Relaxed structures from a DFT study of an N vacancy near the interface of Si4O5N2 on Si(001)

They can include metastable forms and reference structures, such as a clean host or a free molecule. Learned potentials proposed many of the starting structures, and made any amorphous part.

A periodic cell (H6N21O54Si154, charge +1), relaxed in r2SCAN:
235
Lattice="11.5491 0 0 0 11.5491 0 -0.5436 -0.5228 28.8671" pbc="T T T"
O 10.906 7.346 0.143
O 3.439 10.96 0.228
O 0.415 11.269 0.264
Si 9.297 3.853 0.54
O 5.108 6.124 0.547
Si 10.305 11.389 0.481
Si 2.219 3.559 0.596
Si 5.237 3.387 0.744
Si 4.51 7.621 0.659
Si 5.233 11.397 0.833
Si 9.47 7.459 1.005
Si 2.23 7.553 1.075
Si 1.857 11.221 1.081
O 5.612 8.167 1.728
Si 9.593 1.789 1.776
Si 5.476 5.318 1.982
Si 1.779 5.477 2.031
Si 9.577 9.574 1.978
Si 1.918 1.766 2.122
Si 5.523 1.668 2.203
Si 9.377 5.515 2.212
Si 1.829 9.382 2.438
Si 5.638 9.675 2.378
Si 7.653 1.744 3.287
Si 11.416 1.824 3.347
Si 11.394 5.538 3.425
Si 7.393 5.628 3.4
Si 3.66 5.567 3.482
Si 11.344 9.453 3.546
Si 7.694 9.638 3.466
Si 3.688 1.747 3.64
Si 3.729 9.567 3.753
Si 7.519 3.677 4.735
Si 7.529 7.592 4.741
Si 7.607 -0.047 4.842
Si 11.41 3.669 4.829
Si 11.368 7.478 4.818
Si 11.383 11.455 4.784
Si 3.705 3.71 4.917
Si 3.716 7.505 4.876
Si 3.672 -0.091 5.052
Si 9.504 -0.092 6.207
Si 1.754 3.691 6.237
Si 5.658 3.67 6.21
Si 9.446 3.693 6.151
Si 1.748 7.533 6.188
Si 9.435 7.52 6.16
Si 5.654 7.551 6.195
Si 5.678 11.435 6.236
Si 1.689 -0.107 6.25
Si 9.446 5.614 7.548
Si 1.721 9.478 7.532
Si 9.46 9.481 7.513
Si 1.739 1.787 7.612
Si 5.636 1.775 7.603
Si 9.467 1.802 7.582
Si 1.755 5.63 7.583
Si 5.658 5.62 7.556
Si 5.626 9.482 7.556
Si 3.688 1.757 8.928
Si 3.707 5.63 8.92
Si 7.548 5.621 8.946
Si 11.37 5.631 8.938
Si 3.656 9.497 8.873
Si 7.549 9.49 8.91
Si 11.37 9.489 8.906
Si 7.546 1.763 8.951
Si 11.379 1.786 8.963
Si -0.168 -0.158 10.315
Si 3.663 -0.167 10.287
Si 7.528 -0.16 10.322
Si -0.165 3.697 10.305
Si 3.688 3.679 10.269
Si 7.526 3.682 10.284
Si -0.166 7.59 10.276
Si 3.666 7.596 10.254
Si 7.54 7.579 10.275
Si 9.441 3.645 11.622
Si 1.776 3.659 11.648
Si 5.6 3.687 11.636
Si 9.466 7.607 11.628
Si 5.589 7.659 11.607
Si 1.767 -0.17 11.692
Si 5.567 -0.161 11.664
Si 9.459 -0.154 11.684
Si 1.753 7.559 11.658
Si 9.477 5.616 12.845
Si 5.534 5.698 12.852
Si 5.56 1.758 13.019
Si 1.755 5.59 12.971
Si 1.744 1.754 13.067
Si 9.441 1.761 13.058
Si 1.803 9.46 13.082
Si 5.614 9.521 13.111
Si 9.446 9.493 13.075
Si 7.512 5.777 14.048
Si -0.22 5.438 14.252
Si 3.692 5.675 14.318
Si -0.191 1.705 14.446
Si 7.476 1.725 14.382
Si 3.671 1.812 14.442
Si -0.157 9.416 14.399
Si 3.71 9.456 14.53
Si 7.551 9.622 14.515
Si 7.319 3.859 15.288
Si -0.141 7.362 15.532
Si 7.514 7.549 15.598
Si -0.199 -0.245 15.811
Si 3.724 -0.104 15.817
Si -0.273 3.612 15.837
Si 3.607 3.807 15.753
Si 3.723 7.474 15.884
Si 7.609 -0.017 16.054
Si 9.057 3.857 16.75
Si 5.617 4.44 16.811
Si 9.469 7.083 16.783
Si 1.667 6.878 16.931
Si 1.732 0.172 17.023
H 1.718 1.671 17.033
Si 5.766 6.794 16.96
Si 1.692 4.371 17.064
Si 5.566 -0.05 17.309
N 9.266 5.426 17.418
Si 9.659 -0.048 17.476
O 8.295 2.752 17.776
O 1.331 7.833 18.234
O 5.345 10.103 18.21
N 5.636 1.337 18.424
O 6.039 3.943 18.357
N 9.736 7.632 18.426
O 10.23 1.117 18.517
O 1.965 3.708 18.55
O 6.259 6.964 18.523
O 9.424 10.235 18.471
Si 6.896 2.583 18.607
Si 9.672 6.002 18.955
Si 1.821 -0.054 19.358
Si 9.345 8.935 19.432
O 11.105 5.436 19.462
O 3.38 8.664 19.548
Si 4.397 9.933 19.544
N 3.538 -0.106 19.61
Si 1.773 8.373 19.686
Si 4.524 1.315 19.784
Si 7.109 7.043 19.903
Si 10.845 1.329 20.023
N 1.024 1.488 19.951
Si 1.906 3.037 20.028
N 7.766 8.645 20.043
O 7.41 2.273 20.102
N 8.46 5.907 20.138
N 1.155 9.991 20.053
N 3.469 2.522 20.566
O 1.328 7.101 20.688
Si 0.422 5.695 20.813
O 10.337 9.028 20.768
O 5.365 9.69 20.814
O 7.534 -0.343 20.862
O 10.562 0 20.89
O 10.126 2.508 20.886
O 1.314 4.298 20.972
H 6.122 6.81 20.96
Si 6.963 9.71 21.096
Si 7.034 1.159 21.242
Si -0.142 10.204 21.166
N 5.352 1.152 21.336
Si 8.996 5.629 21.739
N 10.732 5.86 22.036
H 2.883 0.525 22.09
Si 3.867 1.609 22.062
Si 9.239 2.656 22.259
O 8.617 4.144 22.255
O 7.978 1.643 22.462
O 8.101 6.671 22.6
O 7.199 9.21 22.635
O 0.493 10.412 22.657
Si 7.184 7.76 23.353
O 5.629 7.253 23.462
O 3.955 2.048 23.637
O 10.169 2.404 23.55
H 1.527 5.262 23.682
Si 10.924 6.215 23.71
O 10.67 7.808 23.977
Si 0.971 10.893 24.148
N 0.856 5.622 24.35
O 2.461 -0.028 24.355
H 7.035 4.418 24.354
O 9.671 5.555 24.524
O 3.302 7.914 24.481
O 0.007 0.517 24.698
Si 3.543 1.061 24.897
Si 10.444 1.655 24.946
Si 4.784 7.311 24.86
N 7.818 7.764 24.957
N 0.871 9.427 25.045
N 7.077 5.011 25.173
Si 8.377 6.112 25.337
Si 10.862 8.76 25.274
O 4.828 0.232 25.445
O 9.765 9.934 25.422
Si 2.209 8.5 25.544
O 9.148 0.926 25.606
O 5.414 8.555 25.768
O 10.936 2.795 25.975
Si 1.335 5.646 26.005
N 7.206 10.549 26.041
O 3.018 2.014 26.102
Si 5.664 5.317 26.114
Si 7 8.828 26.061
Si 8.853 11.012 26.232
O 2.512 4.579 26.346
O 1.84 7.153 26.38
O 2.903 9.62 26.502
Si 5.889 -0.048 26.647
O 10.855 7.891 26.638
N 5.077 3.784 26.721
Si 3.402 3.36 26.959
N -0.009 5.279 27.007
N 8.828 6.168 26.975
O 6.464 1.369 27.198
Si -0.394 3.631 27.326
O 6.234 6.112 27.439
Si 10.427 6.527 27.412
O 7.387 8.414 27.584
Si 6.097 2.839 27.818
Si 3.763 9.604 27.81
O 9.206 10.987 27.826
Si 7.591 6.831 27.973
N 5.054 10.718 27.984
O 0.767 2.847 28.125
O 4.092 8.091 28.236
O 7.473 3.471 28.389
O 9.948 3.621 28.37
H 1.177 7.346 28.598
N 3.212 3.045 28.679

A periodic cell (H6N21O54Si154, charge +1), relaxed in r2SCAN:
235
Lattice="11.5491 0 0 0 11.5491 0 -0.5436 -0.5228 28.8671" pbc="T T T"
O 10.928 7.212 0.209
O 3.305 11.32 0.275
O 0.387 11.363 0.274
Si 9.308 3.829 0.556
O 5.169 5.976 0.58
Si 4.609 7.493 0.611
Si 4.943 11.173 0.561
Si 10.309 11.483 0.564
Si 2.207 3.542 0.661
Si 5.2 3.255 0.826
Si 9.481 7.449 1.035
Si 2.306 7.57 0.996
Si 1.854 11.346 1.089
O 5.6 8.045 1.78
Si 9.577 1.818 1.866
Si 5.476 5.205 2.041
Si 1.801 5.514 2.014
Si 9.559 9.594 1.96
Si 5.501 1.397 2.086
Si 1.852 1.808 2.228
Si 9.363 5.5 2.225
Si 1.827 9.413 2.345
Si 5.538 9.628 2.253
Si 7.574 1.707 3.265
Si 11.383 1.861 3.435
Si 7.383 5.583 3.424
Si 11.404 5.553 3.414
Si 7.612 9.643 3.379
Si 3.652 5.538 3.501
Si 11.356 9.455 3.501
Si 3.723 1.691 3.608
Si 3.695 9.542 3.712
Si 7.493 3.632 4.741
Si 7.498 7.598 4.699
Si 7.585 -0.081 4.816
Si 11.356 7.494 4.799
Si 11.375 11.439 4.785
Si 3.71 3.658 4.901
Si 11.39 3.709 4.866
Si 3.7 7.496 4.862
Si 3.653 11.421 5.035
Si 9.409 7.526 6.129
Si 1.76 3.674 6.233
Si 5.643 3.66 6.219
Si 9.418 3.69 6.161
Si 1.737 7.525 6.177
Si 5.639 7.547 6.179
Si 1.682 11.423 6.248
Si 5.661 11.412 6.219
Si 9.482 11.431 6.188
Si 5.648 5.619 7.55
Si 9.42 5.622 7.535
Si 1.712 9.464 7.531
Si 9.446 9.469 7.508
Si 1.729 1.771 7.608
Si 5.626 1.754 7.593
Si 9.457 1.782 7.567
Si 1.752 5.622 7.573
Si 5.619 9.471 7.552
Si 3.68 1.747 8.922
Si 7.538 1.752 8.941
Si 3.7 5.631 8.916
Si 7.534 5.626 8.946
Si 11.357 5.625 8.92
Si 3.649 9.489 8.871
Si 7.54 9.483 8.909
Si 11.36 9.478 8.901
Si 11.368 1.771 8.954
Si -0.174 -0.167 10.31
Si 3.658 -0.173 10.284
Si 7.524 -0.165 10.32
Si -0.174 3.69 10.29
Si 3.684 3.674 10.259
Si 7.522 3.677 10.274
Si -0.173 7.58 10.27
Si 3.661 7.592 10.257
Si 7.532 7.577 10.281
Si 9.437 3.643 11.616
Si 1.77 3.656 11.635
Si 5.597 3.684 11.628
Si 9.464 7.604 11.629
Si 5.583 7.658 11.612
Si 1.762 -0.172 11.688
Si 5.564 -0.161 11.662
Si 9.456 -0.157 11.683
Si 1.747 7.558 11.655
Si 9.479 5.612 12.844
Si 5.535 5.693 12.85
Si 5.56 1.758 13.018
Si 1.752 5.585 12.963
Si 1.744 1.755 13.062
Si 9.441 1.76 13.057
Si 1.8 9.462 13.081
Si 5.613 9.524 13.112
Si 9.447 9.494 13.077
Si 7.513 5.774 14.045
Si -0.216 5.44 14.254
Si 3.689 5.671 14.31
Si -0.187 1.714 14.445
Si 7.476 1.727 14.383
Si 3.672 1.814 14.443
Si -0.155 9.421 14.403
Si 3.71 9.464 14.529
Si 7.553 9.627 14.517
Si 7.324 3.859 15.292
Si -0.131 7.365 15.535
Si 7.52 7.551 15.591
Si -0.186 -0.233 15.812
Si 3.735 -0.099 15.826
Si -0.269 3.618 15.845
Si 3.606 3.81 15.756
Si 3.724 7.477 15.868
Si 7.615 -0.01 16.063
Si 9.059 3.86 16.759
Si 5.617 4.452 16.805
Si 9.475 7.084 16.775
Si 5.764 6.806 16.945
Si 1.68 6.885 16.933
Si 1.745 0.184 17.03
H 1.729 1.683 17.05
Si 1.697 4.379 17.075
Si 5.577 -0.037 17.329
N 9.262 5.432 17.426
Si 9.675 -0.034 17.473
O 8.3 2.763 17.799
O 1.376 7.848 18.242
O 5.359 10.123 18.244
O 6.035 3.967 18.357
N 9.752 7.641 18.418
O 10.239 1.112 18.542
N 5.646 1.353 18.451
O 6.244 6.997 18.513
O 9.464 10.246 18.468
Si 6.894 2.613 18.62
O 1.969 3.735 18.574
Si 9.663 6.019 18.956
Si 1.837 -0.041 19.365
Si 9.367 8.946 19.417
O 11.088 5.449 19.485
N 3.55 -0.092 19.642
O 3.409 8.677 19.605
Si 4.421 9.952 19.583
Si 1.8 8.382 19.699
Si 4.53 1.334 19.806
Si 7.096 7.096 19.885
Si 10.863 1.327 20.039
N 1.037 1.5 19.964
Si 1.904 3.056 20.047
N 7.778 8.688 20.016
O 7.389 2.346 20.133
N 8.442 5.961 20.138
N 1.173 9.999 20.061
N 3.467 2.538 20.594
O 1.326 7.116 20.697
O 7.559 -0.278 20.826
Si 0.412 5.72 20.828
O 10.344 9.035 20.768
O 10.131 2.518 20.875
H 6.104 6.89 20.946
O 5.407 9.726 20.852
O 10.614 0.015 20.953
O 1.289 4.311 20.998
Si 7.015 9.769 21.077
Si -0.118 10.19 21.176
Si 7.037 1.206 21.251
N 5.357 1.172 21.366
Si 8.958 5.678 21.739
N 10.703 5.918 22.045
H 2.885 0.521 22.102
Si 3.862 1.615 22.082
Si 9.239 2.703 22.233
O 8.596 4.177 22.214
O 8.001 1.669 22.472
O 7.986 6.67 22.598
O 7.359 9.294 22.615
O 0.514 10.296 22.691
Si 7.2 7.862 23.349
O 10.195 2.52 23.526
O 5.605 7.667 23.587
O 3.925 2.035 23.663
H 1.277 4.778 23.691
Si 10.934 6.148 23.73
Si 0.967 10.88 24.149
O 10.743 7.725 24.186
N 0.846 5.462 24.3
O 2.461 -0.074 24.39
H 7.017 4.387 24.357
O 3.199 8.209 24.401
O 9.632 5.482 24.456
O -0.02 0.529 24.571
Si 3.559 1.019 24.913
Si 10.515 1.732 24.88
Si 4.669 7.68 24.915
N 7.877 7.728 24.922
N 7.072 4.974 25.178
N 0.786 9.538 25.218
Si 8.39 6.035 25.328
O 4.875 0.179 25.378
O 9.214 0.988 25.53
O 4.606 6.144 25.492
Si 10.888 8.705 25.459
Si 2.139 8.546 25.604
O 9.517 9.725 25.726
Si 1.353 5.539 25.949
O 11.053 2.78 25.96
Si 7.843 8.987 26.026
N 7.282 10.606 26.001
O 3.067 1.931 26.154
Si 5.727 5.187 26.216
O 1.765 7.085 26.197
Si 8.836 -0.315 26.344
O 2.491 4.465 26.361
Si 5.872 -0.123 26.635
O 2.941 9.372 26.722
N 5.099 3.701 26.803
O 10.904 7.907 26.843
N 8.902 6.153 26.941
Si 3.409 3.289 27.019
N 0.025 5.23 27.006
Si 4.489 8.968 27.05
O 6.42 1.271 27.257
Si -0.369 3.59 27.352
O 6.341 6.073 27.444
Si 10.488 6.457 27.479
O 7.584 8.426 27.507
N 5.124 10.416 27.809
O 9.192 -0.311 27.898
Si 6.069 2.739 27.921
Si 7.678 6.816 27.958
O 4.435 7.785 28.136
O 0.739 2.799 28.197
O 9.898 3.574 28.297
O 7.457 3.386 28.43
H 1.23 7.271 28.51
N 3.197 2.984 28.727

A periodic cell (H6N21O54Si154, charge +1), relaxed in r2SCAN:
235
Lattice="11.5491 0 0 0 11.5491 0 -0.5436 -0.5228 28.8671" pbc="T T T"
O 10.908 7.331 0.156
O 3.319 11.306 0.305
O 0.41 11.372 0.289
Si 10.32 11.454 0.519
Si 2.204 3.556 0.643
Si 9.297 3.879 0.566
O 5.15 5.991 0.595
Si 4.571 7.495 0.664
Si 4.948 11.231 0.676
Si 5.209 3.267 0.829
Si 9.442 7.568 0.936
Si 2.271 7.589 1.015
Si 1.858 11.358 1.117
Si 9.574 1.827 1.81
O 5.589 8.069 1.794
Si 1.776 5.523 2.008
Si 9.563 9.639 1.984
Si 5.497 1.451 2.146
Si 5.465 5.215 2.054
Si 1.85 1.833 2.227
Si 9.312 5.604 2.163
Si 5.536 9.638 2.311
Si 1.82 9.429 2.373
Si 7.598 1.725 3.266
Si 11.364 1.87 3.409
Si 7.374 5.618 3.424
Si 11.358 5.592 3.379
Si 7.618 9.659 3.406
Si 3.628 5.55 3.502
Si 11.349 9.468 3.524
Si 3.7 1.72 3.635
Si 3.683 9.55 3.747
Si 7.499 3.657 4.734
Si 7.492 7.614 4.717
Si 7.585 -0.057 4.828
Si 11.368 -0.087 4.787
Si 11.361 3.733 4.831
Si 11.347 7.503 4.806
Si 3.695 3.684 4.918
Si 3.69 7.499 4.879
Si 3.645 11.441 5.052
Si 9.405 7.536 6.14
Si 9.482 -0.101 6.197
Si 1.73 3.696 6.222
Si 5.643 3.679 6.214
Si 9.415 3.706 6.161
Si 1.726 7.533 6.186
Si 5.633 7.56 6.191
Si 5.658 11.432 6.227
Si 1.67 -0.109 6.256
Si 9.419 5.632 7.542
Si 1.705 9.477 7.534
Si 9.445 9.482 7.513
Si 1.717 1.794 7.605
Si 5.624 1.775 7.594
Si 9.456 1.799 7.572
Si 1.741 5.631 7.579
Si 5.649 5.63 7.556
Si 5.614 9.487 7.556
Si 3.674 1.765 8.916
Si 7.536 1.765 8.944
Si 3.696 5.637 8.916
Si 11.353 5.634 8.929
Si 3.645 9.501 8.872
Si 7.538 9.493 8.912
Si 11.357 9.488 8.906
Si 11.364 1.784 8.96
Si 7.534 5.634 8.952
Si -0.174 -0.157 10.313
Si 3.656 -0.159 10.28
Si 7.525 -0.154 10.32
Si -0.174 3.699 10.298
Si 3.685 3.684 10.263
Si 7.523 3.686 10.28
Si -0.172 7.59 10.275
Si 3.661 7.601 10.255
Si 7.534 7.587 10.283
Si 9.438 3.648 11.622
Si 1.773 3.663 11.639
Si 5.599 3.69 11.632
Si 9.465 7.61 11.632
Si 5.584 7.665 11.611
Si 1.765 -0.165 11.688
Si 5.564 -0.154 11.66
Si 9.457 -0.151 11.684
Si 1.749 7.564 11.657
Si 9.484 5.618 12.847
Si 5.539 5.7 12.851
Si 5.565 1.762 13.019
Si 1.758 5.592 12.965
Si 1.75 1.76 13.062
Si 9.446 1.764 13.06
Si 1.807 9.467 13.081
Si 5.617 9.529 13.111
Si 9.452 9.498 13.078
Si 7.518 5.779 14.047
Si -0.209 5.441 14.254
Si 3.696 5.676 14.313
Si -0.179 1.713 14.444
Si 7.482 1.727 14.385
Si 3.677 1.815 14.442
Si -0.148 9.423 14.402
Si 3.716 9.463 14.53
Si 7.558 9.628 14.517
Si 7.331 3.861 15.289
Si -0.118 7.367 15.532
Si 7.532 7.553 15.596
Si -0.178 -0.233 15.813
Si 3.742 -0.099 15.823
Si -0.258 3.615 15.842
Si 3.615 3.81 15.752
Si 3.736 7.477 15.877
Si 7.627 -0.013 16.062
Si 9.071 3.858 16.749
Si 5.626 4.448 16.804
Si 9.492 7.085 16.775
Si 1.69 6.88 16.935
Si 1.753 0.174 17.032
Si 5.781 6.801 16.951
H 1.736 1.673 17.056
Si 1.71 4.372 17.075
Si 5.588 -0.043 17.318
N 9.289 5.429 17.414
Si 9.688 -0.037 17.481
O 8.309 2.761 17.787
O 1.378 7.844 18.241
O 5.373 10.111 18.227
N 5.658 1.343 18.441
O 6.044 3.957 18.353
N 9.783 7.63 18.419
O 10.248 1.12 18.541
O 6.278 6.973 18.517
O 9.489 10.235 18.47
Si 6.906 2.604 18.611
O 1.995 3.71 18.564
Si 9.708 6.002 18.945
Si 1.851 -0.057 19.367
Si 9.399 8.933 19.421
O 11.138 5.433 19.462
N 3.566 -0.108 19.633
O 3.424 8.663 19.587
Si 4.436 9.936 19.566
Si 1.814 8.371 19.697
Si 4.548 1.315 19.8
Si 7.142 7.059 19.883
Si 10.876 1.323 20.041
N 1.054 1.484 19.965
Si 1.935 3.034 20.04
N 7.81 8.659 20.015
O 7.407 2.33 20.12
N 8.49 5.919 20.128
N 1.192 9.987 20.07
N 3.495 2.519 20.593
O 1.362 7.097 20.692
O 7.575 -0.299 20.795
Si 0.455 5.694 20.813
O 10.373 9.022 20.775
O 5.425 9.699 20.83
O 10.608 -0.004 20.92
O 10.156 2.5 20.907
H 6.162 6.836 20.949
O 1.336 4.291 20.987
Si 7.033 9.75 21.057
Si 7.056 1.183 21.231
Si -0.103 10.194 21.182
N 5.379 1.139 21.353
Si 9.022 5.632 21.725
N 10.756 5.858 22.029
H 2.901 0.523 22.111
Si 3.898 1.596 22.085
O 8.634 4.15 22.243
Si 9.257 2.66 22.267
O 7.998 1.643 22.463
O 8.116 6.684 22.578
O 7.356 9.288 22.603
O 0.527 10.375 22.686
Si 7.273 7.839 23.306
O 5.666 7.493 23.391
O 10.167 2.417 23.577
O 4.01 1.998 23.672
H 1.307 4.743 23.709
Si 10.977 6.134 23.71
O 10.799 7.715 24.088
Si 1.006 10.894 24.165
N 0.886 5.449 24.3
O 2.517 -0.079 24.383
H 7.127 4.292 24.392
O 3.296 8.127 24.357
O 9.676 5.493 24.466
O 0.045 0.534 24.681
Si 4.72 7.459 24.669
Si 3.615 0.997 24.927
N 7.817 7.713 24.923
Si 10.452 1.639 24.957
N 0.899 9.469 25.118
N 7.14 4.919 25.185
Si 8.414 6.053 25.304
Si 10.932 8.731 25.346
O 4.918 0.157 25.448
O 4.65 6.031 25.401
O 9.787 9.863 25.444
Si 2.207 8.493 25.535
O 9.162 0.86 25.583
O 5.393 8.544 25.897
O 10.918 2.76 26.015
Si 1.369 5.529 25.955
N 7.269 10.414 26.121
O 3.088 1.913 26.152
Si 5.78 5.113 26.197
O 1.868 7.057 26.195
Si 7.165 8.677 26.192
Si 8.903 10.962 26.257
O 2.501 4.446 26.373
O 3.013 9.381 26.615
Si 5.94 -0.145 26.688
O 10.953 7.917 26.736
N 5.121 3.653 26.796
N 8.887 6.236 26.927
Si 3.422 3.268 27.017
N 0.018 5.255 26.994
O 6.478 1.244 27.305
Si 4.43 9.07 27.252
Si -0.394 3.616 27.358
O 6.317 6.043 27.424
Si 10.487 6.52 27.43
Si 7.601 6.984 27.822
O 9.229 10.966 27.845
Si 6.096 2.717 27.93
N 5.143 10.453 27.923
O 0.744 2.824 28.172
O 4.381 7.783 28.166
O 7.476 3.398 28.403
O 9.93 3.676 28.375
H 1.237 7.312 28.515
N 3.206 2.98 28.727

A periodic cell (H6N21O54Si154, net moment 1 μB), relaxed in r2SCAN:
235
Lattice="11.5491 0 0 0 11.5491 0 -0.5436 -0.5228 28.8671" pbc="T T T"
O 10.849 7.388 0.163
O 0.228 11.302 0.334
O 5.072 6.123 0.543
Si 2.218 3.52 0.617
Si 9.279 3.886 0.563
Si 10.15 11.437 0.569
Si 4.48 7.63 0.711
Si 5.255 3.297 0.79
Si 6.105 11.302 0.809
Si 9.363 7.583 0.917
Si 1.734 11.207 0.994
Si 2.199 7.535 1.101
Si 9.547 1.847 1.842
O 5.594 8.109 1.811
Si 5.436 5.293 1.964
Si 1.744 5.457 2.034
Si 9.497 9.615 2.042
Si 1.901 1.717 2.114
Si 5.61 1.544 2.209
Si 9.276 5.618 2.155
Si 1.778 9.4 2.413
Si 5.655 9.654 2.382
Si 7.645 1.812 3.364
Si 11.415 1.839 3.358
Si 7.34 5.643 3.413
Si 11.323 5.57 3.381
Si 3.628 5.548 3.478
Si 3.715 1.698 3.591
Si 11.314 9.461 3.554
Si 7.656 9.627 3.555
Si 3.696 9.575 3.706
Si 11.367 -0.083 4.791
Si 7.519 3.719 4.785
Si 11.376 3.702 4.811
Si 3.7 7.512 4.848
Si 11.343 7.484 4.814
Si 7.506 7.582 4.789
Si 7.604 -0.019 4.876
Si 3.702 3.671 4.883
Si 3.662 11.444 5.04
Si 1.682 -0.107 6.245
Si 5.662 -0.108 6.242
Si 9.501 -0.084 6.23
Si 1.745 3.7 6.204
Si 5.634 3.682 6.218
Si 9.446 3.718 6.181
Si 1.738 7.538 6.172
Si 9.427 7.515 6.182
Si 5.619 7.556 6.208
Si 1.713 9.48 7.527
Si 9.456 9.485 7.525
Si 1.728 1.799 7.595
Si 5.624 1.784 7.606
Si 9.464 1.814 7.596
Si 1.755 5.634 7.57
Si 5.635 5.627 7.568
Si 9.452 5.624 7.58
Si 5.614 9.49 7.564
Si 3.674 1.771 8.924
Si -0.167 5.639 8.949
Si 3.693 5.639 8.93
Si 3.645 9.505 8.877
Si 7.542 9.495 8.916
Si 11.37 9.492 8.912
Si -0.168 1.794 8.967
Si 7.537 1.771 8.955
Si 7.537 5.628 8.953
Si -0.165 -0.151 10.317
Si 3.657 -0.155 10.286
Si 7.526 -0.153 10.326
Si -0.156 3.703 10.312
Si 3.683 3.686 10.275
Si 7.523 3.689 10.291
Si -0.158 7.598 10.285
Si 3.661 7.607 10.262
Si 7.537 7.585 10.283
Si 5.598 3.694 11.642
Si 9.445 3.652 11.624
Si 9.47 7.613 11.631
Si 5.587 7.667 11.614
Si 1.769 -0.161 11.698
Si 5.564 -0.151 11.666
Si 9.462 -0.147 11.685
Si 1.78 3.666 11.658
Si 1.756 7.571 11.671
Si 9.487 5.622 12.849
Si 5.538 5.706 12.858
Si 5.564 1.764 13.027
Si 1.763 5.598 12.978
Si 1.751 1.761 13.074
Si 9.448 1.768 13.061
Si 1.809 9.473 13.093
Si 5.617 9.531 13.116
Si 9.454 9.502 13.078
Si 7.52 5.784 14.046
Si -0.209 5.447 14.259
Si 3.698 5.684 14.326
Si 7.484 1.732 14.387
Si -0.15 9.428 14.408
Si -0.181 1.714 14.45
Si 3.677 1.817 14.452
Si 3.717 9.465 14.539
Si 7.561 9.632 14.519
Si 7.331 3.867 15.289
Si -0.121 7.373 15.537
Si 7.532 7.556 15.597
Si -0.185 -0.23 15.821
Si 3.734 -0.097 15.83
Si -0.259 3.619 15.842
Si 3.614 3.814 15.76
Si 3.736 7.482 15.892
Si 7.624 -0.009 16.063
Si 9.072 3.864 16.75
Si 5.627 4.449 16.808
Si 9.49 7.089 16.782
Si 1.683 6.889 16.946
Si 1.744 0.171 17.042
Si 5.785 6.801 16.957
H 1.731 1.67 17.06
Si 1.704 4.377 17.078
Si 5.582 -0.041 17.315
N 9.297 5.431 17.416
Si 9.68 -0.032 17.489
O 8.306 2.762 17.776
O 1.358 7.85 18.249
O 5.367 10.111 18.216
N 5.652 1.347 18.429
O 6.049 3.956 18.355
N 9.777 7.634 18.422
O 10.24 1.132 18.54
O 6.295 6.964 18.514
O 9.473 10.237 18.471
Si 6.907 2.598 18.608
O 1.978 3.706 18.56
Si 9.712 6.005 18.953
Si 1.841 -0.056 19.381
Si 9.384 8.935 19.429
O 11.143 5.443 19.469
N 3.56 -0.104 19.617
O 3.412 8.669 19.566
Si 4.428 9.939 19.556
Si 1.804 8.377 19.706
Si 4.541 1.32 19.791
Si 7.147 7.045 19.895
Si 10.863 1.328 20.047
N 1.043 1.487 19.97
Si 1.926 3.037 20.042
N 7.798 8.654 20.02
O 7.42 2.307 20.106
N 8.5 5.909 20.131
N 1.186 9.991 20.089
N 3.488 2.522 20.576
O 1.366 7.1 20.698
O 7.561 -0.314 20.807
Si 0.453 5.699 20.829
O 10.366 9.02 20.772
O 5.409 9.699 20.818
O 10.58 -0.012 20.894
O 10.155 2.497 20.93
H 6.153 6.809 20.94
O 1.339 4.298 20.984
Si 7.014 9.734 21.074
Si 7.052 1.174 21.23
Si -0.123 10.199 21.194
N 5.374 1.152 21.337
Si 9.033 5.636 21.739
N 10.768 5.869 22.049
H 2.914 0.514 22.09
Si 3.891 1.604 22.076
O 8.641 4.152 22.249
Si 9.248 2.658 22.292
O 7.982 1.646 22.461
O 8.122 6.692 22.555
O 7.311 9.264 22.608
O 0.477 10.415 22.694
O 5.646 7.383 23.317
Si 7.23 7.803 23.31
O 3.979 2.036 23.647
O 10.127 2.4 23.613
H 1.532 5.131 23.711
Si 10.968 6.181 23.741
O 10.74 7.768 24.068
Si 0.953 10.915 24.188
O 2.441 0.001 24.344
O 3.25 8.071 24.302
H 7.103 4.334 24.387
N 0.883 5.543 24.369
O 9.682 5.514 24.492
Si 4.718 7.464 24.642
O -0.023 0.529 24.737
Si 3.556 1.044 24.907
N 7.832 7.72 24.904
Si 10.384 1.634 25.011
N 0.88 9.473 25.109
N 7.138 4.933 25.201
O 4.606 5.987 25.326
Si 8.4 6.085 25.31
Si 10.9 8.758 25.35
O 4.839 0.191 25.419
Si 2.253 8.543 25.515
O 9.756 9.889 25.504
O 9.094 0.854 25.63
O 5.413 8.488 25.702
Si 1.378 5.629 26.025
O 3.03 1.984 26.115
O 10.832 2.777 26.056
Si 6.988 8.659 26.125
N 7.175 10.403 26.139
Si 5.74 5.148 26.168
O 1.913 7.149 26.295
Si 8.801 10.948 26.293
O 2.491 4.523 26.441
O 3.076 9.578 26.427
Si 5.842 -0.145 26.66
O 10.938 7.918 26.724
N 5.11 3.669 26.773
N 8.838 6.257 26.947
Si 3.414 3.308 27.008
N -0.004 5.298 27.016
O 6.475 1.261 27.198
Si -0.403 3.652 27.37
O 6.236 6.079 27.418
Si 10.435 6.55 27.439
Si 7.52 7.045 27.784
Si 6.113 2.713 27.858
Si 3.591 9.705 27.924
O 9.08 10.969 27.896
N 4.976 10.72 28.012
O 0.767 2.848 28.135
O 7.507 3.373 28.346
O 4.029 8.206 28.385
O 9.975 3.709 28.457
H 1.181 7.288 28.6
N 3.226 2.972 28.719
O 2.383 10.387 28.777
